Relaxed structures from a DFT study of these cases:
- a 2-atom Co cluster on TiN(111), with a full layer of NH in the places of the next N
- a single Co adatom on TiN(111), with a full layer of NH in the places of the next N
- a 3-atom Co cluster on TiN(111), with a full layer of NH in the places of the next N
- a 4-atom Co cluster on TiN(111), with a full layer of NH in the places of the next N
- a 5-atom Co cluster on TiN(111), with a full layer of NH in the places of the next N
- a 6-atom Co cluster on TiN(111), with a full layer of NH in the places of the next N

They can include metastable forms and reference structures, such as a clean host or a free molecule. Learned potentials proposed many of the starting structures, and made any amorphous part.

A slab (Co6H12N48O12Ti48, net moment 6.7 μB), relaxed in RPBE with the first 48 atoms held:
126
Lattice="10.3475 0 0 -5.1737 8.9612 0 0 0 28.9" pbc="T T F"
O 1.725 0 2
O 6.898 0 2
O -0.862 1.494 2
O 4.311 1.494 2
O 1.725 2.987 2
O 6.898 2.987 2
O -0.862 4.481 2
O 4.311 4.481 2
O -3.449 5.974 2
O 1.725 5.974 2
O -0.862 7.468 2
O 4.311 7.468 2
Ti 3.449 0 2.95
Ti 8.623 0 2.95
Ti 0.862 1.494 2.95
Ti 6.036 1.494 2.95
Ti -1.725 2.987 2.95
Ti 3.449 2.987 2.95
Ti 0.862 4.481 2.95
Ti 6.036 4.481 2.95
Ti -1.725 5.974 2.95
Ti 3.449 5.974 2.95
Ti -4.312 7.468 2.95
Ti 0.862 7.468 2.95
N 0 0 4.17
N 5.174 0 4.17
N 2.587 1.494 4.17
N 7.761 1.494 4.17
N 0 2.987 4.17
N 5.174 2.987 4.17
N -2.587 4.481 4.17
N 2.587 4.481 4.17
N 0 5.974 4.17
N 5.174 5.974 4.17
N -2.587 7.468 4.17
N 2.587 7.468 4.17
Ti 1.725 0 5.389
Ti 6.898 0 5.389
Ti -0.862 1.494 5.389
Ti 4.311 1.494 5.389
Ti 1.725 2.987 5.389
Ti 6.898 2.987 5.389
Ti -0.862 4.481 5.389
Ti 4.311 4.481 5.389
Ti -3.449 5.974 5.389
Ti 1.725 5.974 5.389
Ti -0.862 7.468 5.389
Ti 4.311 7.468 5.389
N 0.861 1.498 6.642
N 6.044 1.494 6.647
N -1.729 3 6.645
N 3.457 2.982 6.643
N 0.861 4.484 6.641
N 6.039 4.478 6.649
N 3.448 5.962 6.65
N 0.863 7.465 6.645
N 6.033 7.462 6.645
N -1.72 8.958 6.643
N 3.446 8.96 6.638
N -1.728 5.982 6.654
Ti 2.618 1.484 7.882
Ti 7.787 1.497 7.904
Ti -0.02 3.019 7.882
Ti 5.17 2.989 7.886
Ti 2.576 4.446 7.911
Ti -2.593 4.497 7.914
Ti 0.015 5.967 7.886
Ti 5.185 5.959 7.889
Ti -2.6 7.48 7.928
Ti 2.589 7.469 7.871
Ti 5.158 8.948 7.861
Ti 0.006 8.958 7.876
N -0.872 1.509 9.091
N 4.352 1.496 9.142
N 1.725 2.983 9.091
N 6.926 3.013 9.141
N 4.31 4.44 9.139
N 1.708 5.945 9.129
N 4.299 7.438 9.133
N -0.872 7.487 9.133
N -3.455 8.955 9.087
N 1.752 8.954 9.116
N -0.877 4.519 9.155
N 6.876 5.995 9.158
Ti 0.863 1.488 10.118
Ti 6.094 1.5 10.332
Ti 3.395 5.919 10.31
Ti 3.478 0.064 10.39
Ti 3.484 2.937 10.435
Ti -1.692 3.035 10.409
Ti 0.801 4.472 10.43
Ti 6.017 4.486 10.42
Ti -1.727 6.016 10.379
Ti 0.864 7.472 10.361
Ti 5.941 7.497 10.355
Ti 3.453 8.928 10.387
N 5.266 0.01 11.454
N 5.244 2.977 11.49
N -0.005 6.033 11.486
N 2.555 7.408 11.456
N 7.859 1.489 11.607
N 2.532 4.386 11.62
N 7.706 4.52 11.619
N 5.106 5.923 11.579
N -2.374 7.609 11.815
N 4.963 8.621 11.877
N 3.014 1.479 11.995
N -0.192 3.35 12.03
Co -0.579 1.5 12.114
Co 1.584 2.706 12.115
Co 1.627 0.171 12.198
Co -3.468 6.177 12.346
H 4.567 6 12.449
H 5.279 0.031 12.476
H 7.366 1.46 12.504
H 5.246 2.999 12.51
H 7.892 4.012 12.488
H 2.719 4.796 12.539
H 0.052 6.03 12.505
H 2.52 7.447 12.476
H -1.615 7.63 12.507
H 4.589 8.037 12.632
H 3.704 1.504 12.753
H -0.5 3.98 12.78
Co 0.738 1.149 14.204
Co -3.823 8.037 14.416
